Relaxed structures: P-3m1 ZrS2(0001) on I-42d AgAlS2(101)

11 cells of ZrS2(0001) on 4 of AgAlS2(101), with [1-100] along [11-1]; the film is strained by +2.7% and +1.4% in the plane and −1.1% along its normal. The learned potential PET-MAD placed the film on the substrate, for up to three pairs of terminations. DFT then relaxed up to 6 Å on each side of the interface, with the rest of the substrate held and the rest of the film rigid, and the same atoms of each slab alone.

The interface (32 Ag, 32 Al, 152 S and 44 Zr atoms), relaxed in r2SCAN+rVV10:
260
Lattice="-2.8537 5.8781 0 -17.1225 -11.7561 0 0 0 56" pbc="T T F"
S -15.762 -5.525 7.333
S -10.054 -5.525 7.333
S -7.201 0.353 7.333
S -1.493 0.353 7.333
S -18.745 -7.783 8.134
S -13.037 -7.783 8.134
S -10.184 -1.905 8.134
S -4.476 -1.905 8.134
Al -16.76 -3.907 8.349
Al -11.052 -3.907 8.349
Al -8.199 1.971 8.349
Al -2.491 1.971 8.349
Al -14.292 -6.083 8.884
Al -11.438 -0.205 8.884
Al -5.731 -0.205 8.884
Al -2.877 5.673 8.884
S -15.807 -10.156 9.405
S -12.953 -4.277 9.405
S -7.246 -4.277 9.405
S -4.392 1.601 9.405
Ag -17.258 -8.171 10.144
Ag -14.404 -2.293 10.144
Ag -8.697 -2.293 10.144
Ag -5.843 3.585 10.144
S -15.432 -6.502 10.813
S -9.724 -6.502 10.813
S -6.87 -0.624 10.813
S -1.163 -0.624 10.813
Ag -17.117 -4.684 11.393
Ag -11.41 -4.684 11.393
Ag -8.556 1.194 11.393
Ag -2.849 1.194 11.393
S -18.549 -8.621 12.282
S -12.842 -8.621 12.282
S -9.988 -2.743 12.282
S -4.281 -2.743 12.282
Al -14.269 -6.927 12.686
Al -11.415 -1.049 12.686
Al -5.707 -1.049 12.686
Al -2.854 4.829 12.686
S -18.801 -5.111 13.31
S -13.094 -5.112 13.31
S -10.24 0.767 13.31
S -4.532 0.767 13.31
Al -17.122 -9.174 13.933
Al -14.269 -3.296 13.933
Al -8.561 -3.296 13.933
Al -5.707 2.583 13.933
S -15.696 -7.48 14.337
S -12.842 -1.602 14.337
S -7.134 -1.602 14.337
S -4.281 4.276 14.337
Ag -17.122 -5.542 15.181
Ag -11.415 -5.542 15.181
Ag -8.561 0.336 15.181
Ag -2.854 0.336 15.181
S -15.444 -3.726 15.805
S -9.736 -3.726 15.805
S -6.883 2.152 15.805
S -1.175 2.152 15.805
Ag -14.269 -7.788 16.428
Ag -11.415 -1.91 16.428
Ag -5.707 -1.91 16.428
Ag -2.854 3.968 16.428
S -18.549 -5.85 17.272
S -12.842 -5.85 17.272
S -9.988 0.028 17.272
S -4.281 0.028 17.272
Al -17.122 -10.034 17.676
Al -14.269 -4.156 17.676
Al -8.561 -4.156 17.676
Al -5.707 1.722 17.676
S -15.947 -8.219 18.299
S -13.094 -2.341 18.299
S -7.386 -2.341 18.299
S -4.532 3.538 18.299
Al -17.122 -6.403 18.923
Al -11.415 -6.403 18.923
Al -8.561 -0.525 18.923
Al -2.854 -0.525 18.923
S -15.696 -4.709 19.327
S -9.988 -4.709 19.327
S -7.134 1.169 19.327
S -1.427 1.169 19.327
Ag -14.269 -8.649 20.171
Ag -11.415 -2.771 20.171
Ag -5.707 -2.771 20.171
Ag -2.854 3.107 20.171
S -18.298 -6.833 20.794
S -12.59 -6.833 20.794
S -9.737 -0.955 20.794
S -4.029 -0.955 20.794
Ag -17.112 -10.882 21.445
Ag -8.585 -5.058 21.425
Ag -5.711 0.856 21.444
Ag -14.327 -5.071 21.465
S -12.861 -3.108 22.223
S -7.163 -3.088 22.209
S -15.685 -8.915 22.264
S -4.274 2.811 22.261
Al -17.164 -7.282 22.694
Al -11.434 -7.31 22.667
Al -8.58 -1.42 22.673
Al -2.866 -1.409 22.674
S -10.268 -5.48 23.267
S -16.036 -5.428 23.326
S -7.452 0.433 23.263
S -1.746 0.456 23.255
Al -11.469 -3.655 23.916
Al -5.819 -3.634 23.929
Al -14.352 -9.473 24.012
Al -2.936 2.25 24.003
S -10.018 -1.958 24.335
S -4.339 -1.945 24.313
S -18.609 -7.775 24.36
S -12.863 -7.774 24.363
Ag -16.921 -11.364 24.721
Ag -14.061 -5.483 24.744
Ag -5.475 0.3 24.703
Ag -8.321 -5.585 24.761
S -15.346 -9.945 25.909
S -12.323 -4.193 25.862
S -6.701 -4.115 25.876
S -3.842 1.679 25.919
Ag -13.994 -2.43 26.064
Ag -6.06 2.722 26.137
Ag -16.969 -8.128 26.235
Ag -8.926 -3.134 26.285
S -10.656 -7.28 28.464
S -17.122 -6.769 28.477
S -10.336 -3.465 28.473
S -6.723 1.868 28.54
S -17.433 -10.463 28.555
S -13.978 -8.832 28.561
S -13.803 -5.122 28.553
S -6.993 -1.868 28.554
S -3.624 -0.296 28.594
S -10.102 0.224 28.565
S -3.381 3.449 28.605
Zr -11.611 -5.309 29.855
Zr -18.102 -4.762 29.887
Zr -8.202 -3.692 29.943
Zr -11.325 -1.544 29.929
Zr -18.362 -8.51 29.984
Zr -14.958 -6.929 29.953
Zr -14.727 -3.187 29.992
Zr -4.848 -2.062 29.973
Zr -1.482 -0.501 29.994
Zr -7.967 0.05 29.962
Zr -4.574 1.657 30.02
S -16.164 -8.707 31.346
S -12.77 -7.048 31.34
S -9.465 -5.476 31.298
S -15.95 -4.967 31.34
S -12.509 -3.35 31.308
S -19.25 -6.517 31.362
S -6.062 -3.863 31.362
S -9.179 -1.743 31.351
S -5.817 -0.119 31.385
S -2.418 1.474 31.408
S -5.554 3.604 31.405
S -17.396 -10.473 34.344
S -14.023 -8.87 34.344
S -10.65 -7.267 34.344
S -17.136 -6.733 34.344
S -13.764 -5.13 34.344
S -10.391 -3.527 34.344
S -7.018 -1.923 34.344
S -3.646 -0.32 34.344
S -10.132 0.214 34.344
S -6.759 1.817 34.344
S -3.386 3.42 34.344
Zr -18.35 -8.52 35.753
Zr -14.977 -6.917 35.753
Zr -11.605 -5.314 35.753
Zr -18.09 -4.78 35.753
Zr -8.232 -3.711 35.753
Zr -14.718 -3.177 35.753
Zr -4.859 -2.108 35.753
Zr -11.345 -1.573 35.753
Zr -1.487 -0.505 35.753
Zr -7.973 0.03 35.753
Zr -4.6 1.633 35.753
S -16.187 -8.705 37.161
S -12.815 -7.102 37.161
S -19.3 -6.567 37.161
S -9.442 -5.498 37.161
S -15.928 -4.964 37.161
S -6.069 -3.895 37.161
S -12.555 -3.361 37.161
S -9.182 -1.758 37.161
S -5.81 -0.155 37.161
S -2.437 1.448 37.161
S -5.55 3.586 37.161
S -17.396 -10.473 40.139
S -14.023 -8.87 40.139
S -10.65 -7.267 40.139
S -17.136 -6.733 40.139
S -13.764 -5.13 40.139
S -10.391 -3.527 40.139
S -7.018 -1.923 40.139
S -3.646 -0.32 40.139
S -10.132 0.214 40.139
S -6.759 1.817 40.139
S -3.386 3.42 40.139
Zr -18.35 -8.52 41.548
Zr -14.977 -6.917 41.548
Zr -11.605 -5.314 41.548
Zr -18.09 -4.78 41.548
Zr -8.232 -3.711 41.548
Zr -14.718 -3.177 41.548
Zr -4.859 -2.108 41.548
Zr -11.345 -1.573 41.548
Zr -1.487 -0.505 41.548
Zr -7.973 0.03 41.548
Zr -4.6 1.633 41.548
S -16.187 -8.705 42.956
S -12.815 -7.102 42.956
S -19.3 -6.567 42.956
S -9.442 -5.498 42.956
S -15.928 -4.964 42.956
S -6.069 -3.895 42.956
S -12.555 -3.361 42.956
S -9.182 -1.758 42.956
S -5.81 -0.155 42.956
S -2.437 1.448 42.956
S -5.55 3.586 42.956
S -17.398 -10.486 45.886
S -14.025 -8.883 45.886
S -10.653 -7.28 45.886
S -17.139 -6.746 45.886
S -13.766 -5.143 45.886
S -10.393 -3.54 45.886
S -7.021 -1.937 45.886
S -3.648 -0.333 45.886
S -10.134 0.201 45.886
S -6.761 1.804 45.886
S -3.389 3.407 45.886
Zr -18.352 -8.526 47.292
Zr -14.979 -6.923 47.292
Zr -11.607 -5.32 47.292
Zr -18.092 -4.785 47.292
Zr -8.234 -3.717 47.292
Zr -14.72 -3.182 47.292
Zr -4.861 -2.114 47.292
Zr -11.347 -1.579 47.292
Zr -1.489 -0.51 47.292
Zr -7.975 0.024 47.292
Zr -4.602 1.627 47.292
S -16.195 -8.719 48.696
S -12.822 -7.116 48.696
S -19.308 -6.582 48.696
S -9.449 -5.513 48.696
S -15.935 -4.978 48.696
S -6.077 -3.91 48.696
S -12.562 -3.375 48.696
S -9.19 -1.772 48.696
S -5.817 -0.169 48.696
S -2.445 1.434 48.696
S -5.558 3.571 48.696

The strained slab of P-3m1 ZrS2(0001) alone (88 S and 44 Zr atoms), relaxed in r2SCAN+rVV10:
132
Lattice="-2.8537 5.8781 0 -17.1225 -11.7561 0 0 0 33.6" pbc="T T F"
S -17.428 -10.435 6.755
S -14.055 -8.832 6.755
S -10.683 -7.229 6.755
S -17.169 -6.694 6.755
S -13.796 -5.091 6.755
S -10.423 -3.488 6.755
S -7.051 -1.885 6.755
S -3.678 -0.282 6.755
S -10.164 0.253 6.755
S -6.791 1.856 6.755
S -3.419 3.459 6.755
Zr -18.379 -8.485 8.16
Zr -15.007 -6.882 8.16
Zr -11.634 -5.279 8.16
Zr -18.12 -4.744 8.16
Zr -8.261 -3.676 8.16
Zr -14.747 -3.141 8.16
Zr -4.889 -2.072 8.16
Zr -11.375 -1.538 8.16
Zr -1.516 -0.469 8.16
Zr -8.002 0.065 8.16
Zr -4.629 1.668 8.16
S -16.22 -8.664 9.564
S -12.848 -7.061 9.564
S -19.333 -6.527 9.564
S -9.475 -5.458 9.564
S -15.961 -4.924 9.564
S -6.102 -3.855 9.564
S -12.588 -3.321 9.564
S -9.215 -1.718 9.564
S -5.843 -0.114 9.564
S -2.47 1.489 9.564
S -5.583 3.626 9.564
S -17.434 -10.45 12.493
S -14.061 -8.847 12.493
S -10.688 -7.244 12.493
S -17.174 -6.709 12.493
S -13.802 -5.106 12.493
S -10.429 -3.503 12.493
S -7.056 -1.9 12.493
S -3.684 -0.297 12.493
S -10.17 0.237 12.493
S -6.797 1.841 12.493
S -3.424 3.444 12.493
Zr -18.388 -8.497 13.902
Zr -15.015 -6.894 13.902
Zr -11.643 -5.291 13.902
Zr -18.129 -4.756 13.902
Zr -8.27 -3.688 13.902
Zr -14.756 -3.153 13.902
Zr -4.898 -2.084 13.902
Zr -11.383 -1.55 13.902
Zr -1.525 -0.481 13.902
Zr -8.011 0.053 13.902
Zr -4.638 1.656 13.902
S -16.225 -8.681 15.309
S -12.853 -7.078 15.309
S -19.338 -6.544 15.309
S -9.48 -5.475 15.309
S -15.966 -4.941 15.309
S -6.107 -3.872 15.309
S -12.593 -3.337 15.309
S -9.221 -1.734 15.309
S -5.848 -0.131 15.309
S -2.475 1.472 15.309
S -5.589 3.609 15.309
S -17.434 -10.45 18.288
S -14.061 -8.847 18.288
S -10.688 -7.244 18.288
S -17.174 -6.709 18.288
S -13.802 -5.106 18.288
S -10.429 -3.503 18.288
S -7.056 -1.9 18.288
S -3.684 -0.297 18.288
S -10.17 0.237 18.288
S -6.797 1.841 18.288
S -3.424 3.444 18.288
Zr -18.388 -8.497 19.697
Zr -15.015 -6.894 19.697
Zr -11.643 -5.291 19.697
Zr -18.129 -4.756 19.697
Zr -8.27 -3.688 19.697
Zr -14.756 -3.153 19.697
Zr -4.898 -2.084 19.697
Zr -11.383 -1.55 19.697
Zr -1.525 -0.481 19.697
Zr -8.011 0.053 19.697
Zr -4.638 1.656 19.697
S -16.225 -8.681 21.105
S -12.853 -7.078 21.105
S -19.338 -6.544 21.105
S -9.48 -5.475 21.105
S -15.966 -4.941 21.105
S -6.107 -3.872 21.105
S -12.593 -3.337 21.105
S -9.221 -1.734 21.105
S -5.848 -0.131 21.105
S -2.475 1.472 21.105
S -5.589 3.609 21.105
S -17.436 -10.463 24.035
S -14.064 -8.86 24.035
S -10.691 -7.257 24.035
S -17.177 -6.722 24.035
S -13.804 -5.119 24.035
S -10.431 -3.516 24.035
S -7.059 -1.913 24.035
S -3.686 -0.31 24.035
S -10.172 0.224 24.035
S -6.8 1.828 24.035
S -3.427 3.431 24.035
Zr -18.39 -8.502 25.44
Zr -15.017 -6.899 25.44
Zr -11.645 -5.296 25.44
Zr -18.131 -4.762 25.44
Zr -8.272 -3.693 25.44
Zr -14.758 -3.159 25.44
Zr -4.899 -2.09 25.44
Zr -11.385 -1.556 25.44
Zr -1.527 -0.487 25.44
Zr -8.013 0.047 25.44
Zr -4.64 1.651 25.44
S -16.233 -8.695 26.845
S -12.86 -7.092 26.845
S -19.346 -6.558 26.845
S -9.487 -5.489 26.845
S -15.973 -4.955 26.845
S -6.115 -3.886 26.845
S -12.601 -3.352 26.845
S -9.228 -1.749 26.845
S -5.855 -0.146 26.845
S -2.483 1.458 26.845
S -5.596 3.595 26.845

The interface (32 Ag, 32 Al, 152 S and 44 Zr atoms), relaxed in r2SCAN+rVV10:
260
Lattice="-2.8537 5.8781 0 -17.1225 -11.7561 0 0 0 56" pbc="T T F"
S -15.119 -9.18 7.552
S -12.265 -3.302 7.552
S -6.558 -3.302 7.552
S -3.704 2.576 7.552
Ag -16.924 -10.603 8.029
Ag -14.07 -4.725 8.029
Ag -8.363 -4.724 8.029
Ag -5.509 1.154 8.029
Ag -16.824 -7.869 8.81
Ag -13.97 -1.991 8.81
Ag -8.263 -1.991 8.81
Ag -5.409 3.887 8.81
S -15.82 -5.591 9.358
S -10.113 -5.591 9.358
S -7.259 0.287 9.358
S -1.552 0.287 9.358
Al -14.345 -9.648 9.57
Al -11.491 -3.77 9.57
Al -5.784 -3.77 9.57
Al -2.93 2.108 9.57
S -18.822 -7.872 10.296
S -13.115 -7.872 10.296
S -10.261 -1.994 10.296
S -4.554 -1.994 10.296
Al -14.264 -6.038 10.948
Al -11.41 -0.16 10.948
Al -5.703 -0.16 10.948
Al -2.849 5.718 10.948
S -15.688 -10.221 11.334
S -12.834 -4.343 11.334
S -7.127 -4.343 11.334
S -4.273 1.535 11.334
Ag -17.144 -8.303 12.171
Ag -14.29 -2.425 12.171
Ag -8.582 -2.425 12.171
Ag -5.729 3.453 12.171
S -15.444 -6.497 12.806
S -9.737 -6.497 12.806
S -6.883 -0.619 12.806
S -1.175 -0.619 12.806
Ag -17.122 -4.681 13.43
Ag -11.415 -4.681 13.43
Ag -8.561 1.197 13.43
Ag -2.854 1.197 13.43
S -18.549 -8.621 14.273
S -12.842 -8.621 14.273
S -9.988 -2.743 14.273
S -4.281 -2.743 14.273
Al -14.269 -6.927 14.677
Al -11.415 -1.049 14.677
Al -5.707 -1.049 14.677
Al -2.854 4.829 14.677
S -18.801 -5.111 15.301
S -13.094 -5.112 15.301
S -10.24 0.767 15.301
S -4.532 0.767 15.301
Al -17.122 -9.174 15.925
Al -14.269 -3.296 15.925
Al -8.561 -3.296 15.925
Al -5.707 2.583 15.925
S -15.696 -7.48 16.328
S -12.842 -1.602 16.328
S -7.134 -1.602 16.328
S -4.281 4.276 16.328
Ag -17.122 -5.542 17.172
Ag -11.415 -5.542 17.172
Ag -8.561 0.336 17.172
Ag -2.854 0.336 17.172
S -15.444 -3.726 17.796
S -9.736 -3.726 17.796
S -6.883 2.152 17.796
S -1.175 2.152 17.796
Ag -14.269 -7.788 18.419
Ag -11.415 -1.91 18.419
Ag -5.707 -1.91 18.419
Ag -2.854 3.968 18.419
S -18.549 -5.85 19.263
S -12.842 -5.85 19.263
S -9.988 0.028 19.263
S -4.281 0.028 19.263
Al -17.122 -10.034 19.667
Al -14.269 -4.156 19.667
Al -8.561 -4.156 19.667
Al -5.707 1.722 19.667
S -15.947 -8.219 20.291
S -13.094 -2.341 20.291
S -7.386 -2.341 20.291
S -4.532 3.538 20.291
Al -17.122 -6.403 20.914
Al -11.415 -6.403 20.914
Al -8.561 -0.525 20.914
Al -2.854 -0.525 20.914
S -9.996 -4.685 21.339
S -7.226 1.241 21.28
S -1.469 1.2 21.294
S -15.691 -4.714 21.351
Ag -14.284 -8.653 22.22
Ag -2.845 3.16 22.188
Ag -11.573 -2.798 22.336
Ag -5.96 -2.826 22.383
S -12.652 -6.755 22.72
S -18.415 -6.688 22.708
S -9.64 -1.108 22.834
S -4 -1.104 22.761
Ag -5.899 0.456 23.229
Ag -17.213 -10.733 23.413
Ag -8.575 -5.251 23.394
Ag -14.51 -5.106 23.647
S -4.456 2.482 24.024
S -15.909 -8.755 24.235
S -13.07 -3.095 24.422
Al -11.539 -7.113 24.646
S -7.15 -3.356 24.578
Al -2.706 -1.484 24.561
Al -17.336 -7.033 24.662
Al -8.472 -1.484 24.76
Al -2.506 2.184 24.985
S -10.276 -5.391 25.331
S -1.542 0.247 25.345
S -7.143 0.181 25.375
S -16.286 -5.239 25.521
Al -14.412 -9.131 25.855
Al -11.406 -3.552 25.854
Al -8.211 2.057 25.878
S -18.894 -7.831 25.995
S -13.282 -7.265 25.992
S -4.092 -2.039 26.242
S -10.21 -1.691 26.213
S -11.708 -3.601 28.23
S -8.08 1.802 28.25
S -15.1 -8.806 28.343
S -8.466 -5.315 28.27
S -7.802 -1.799 28.269
S -4.8 0.165 28.272
S -4.23 3.666 28.297
S -11.711 -7.185 28.51
S -14.875 -4.967 28.509
S -1.326 1.5 28.497
S -18.199 -6.526 28.577
Zr -3.769 -2.036 29.025
Zr -10.203 -1.589 28.994
Zr -13.867 -6.881 29.81
Zr -10.453 -5.445 29.843
Zr -6.855 -0.01 29.841
Zr -17.331 -8.516 29.903
Zr -7.217 -3.711 29.915
Zr -3.558 1.662 29.882
Zr -3.293 5.431 29.907
Zr -16.998 -4.834 29.961
Zr -13.704 -3.185 29.953
S -9.452 -3.374 30.957
S -5.756 -1.935 30.992
S -12.162 -1.455 30.985
S -2.717 -0.437 31.003
S -9.12 0.061 30.957
S -5.827 2.025 30.956
S -12.626 -5.155 31.233
S -16.314 -10.426 31.312
S -12.977 -8.848 31.297
S -15.982 -6.789 31.268
S -2.331 3.446 31.297
S -15.101 -8.684 34.168
S -11.728 -7.081 34.168
S -18.214 -6.547 34.168
S -8.355 -5.478 34.168
S -14.841 -4.944 34.168
S -11.468 -3.341 34.168
S -8.096 -1.737 34.168
S -4.723 -0.134 34.168
S -1.351 1.469 34.168
S -7.836 2.003 34.168
S -4.464 3.606 34.168
Zr -17.259 -8.5 35.577
Zr -13.887 -6.897 35.577
Zr -10.514 -5.294 35.577
Zr -17 -4.759 35.577
Zr -7.141 -3.691 35.577
Zr -13.627 -3.156 35.577
Zr -3.769 -2.087 35.577
Zr -10.255 -1.553 35.577
Zr -6.882 0.05 35.577
Zr -3.509 1.653 35.577
Zr -3.25 5.394 35.577
S -16.309 -10.453 36.985
S -12.936 -8.85 36.985
S -16.049 -6.713 36.985
S -12.677 -5.109 36.985
S -9.304 -3.506 36.985
S -5.932 -1.903 36.985
S -12.418 -1.369 36.985
S -2.559 -0.3 36.985
S -9.045 0.234 36.985
S -5.672 1.837 36.985
S -2.3 3.441 36.985
S -15.101 -8.684 39.963
S -11.728 -7.081 39.963
S -18.214 -6.547 39.963
S -8.355 -5.478 39.963
S -14.841 -4.944 39.963
S -11.468 -3.341 39.963
S -8.096 -1.737 39.963
S -4.723 -0.134 39.963
S -1.351 1.469 39.963
S -7.836 2.003 39.963
S -4.464 3.606 39.963
Zr -17.259 -8.5 41.372
Zr -13.887 -6.897 41.372
Zr -10.514 -5.294 41.372
Zr -17 -4.759 41.372
Zr -7.141 -3.691 41.372
Zr -13.627 -3.156 41.372
Zr -3.769 -2.087 41.372
Zr -10.255 -1.553 41.372
Zr -6.882 0.05 41.372
Zr -3.509 1.653 41.372
Zr -3.25 5.394 41.372
S -16.309 -10.453 42.779
S -12.936 -8.85 42.779
S -16.049 -6.713 42.779
S -12.677 -5.109 42.779
S -9.304 -3.506 42.779
S -5.932 -1.903 42.779
S -12.418 -1.369 42.779
S -2.559 -0.3 42.779
S -9.045 0.234 42.779
S -5.672 1.837 42.779
S -2.3 3.441 42.779
S -15.098 -8.671 45.71
S -11.725 -7.068 45.71
S -18.211 -6.534 45.71
S -8.353 -5.465 45.71
S -14.838 -4.931 45.71
S -11.466 -3.328 45.71
S -8.093 -1.725 45.71
S -4.721 -0.121 45.71
S -1.348 1.482 45.71
S -7.834 2.016 45.71
S -4.461 3.619 45.71
Zr -17.257 -8.494 47.115
Zr -13.885 -6.891 47.115
Zr -10.512 -5.288 47.115
Zr -16.998 -4.754 47.115
Zr -7.139 -3.685 47.115
Zr -13.625 -3.151 47.115
Zr -3.767 -2.082 47.115
Zr -10.253 -1.547 47.115
Zr -6.88 0.056 47.115
Zr -3.507 1.659 47.115
Zr -3.248 5.399 47.115
S -16.302 -10.439 48.52
S -12.929 -8.836 48.52
S -16.042 -6.698 48.52
S -12.67 -5.095 48.52
S -9.297 -3.492 48.52
S -5.924 -1.889 48.52
S -12.41 -1.354 48.52
S -2.552 -0.286 48.52
S -9.037 0.249 48.52
S -5.665 1.852 48.52
S -2.292 3.455 48.52
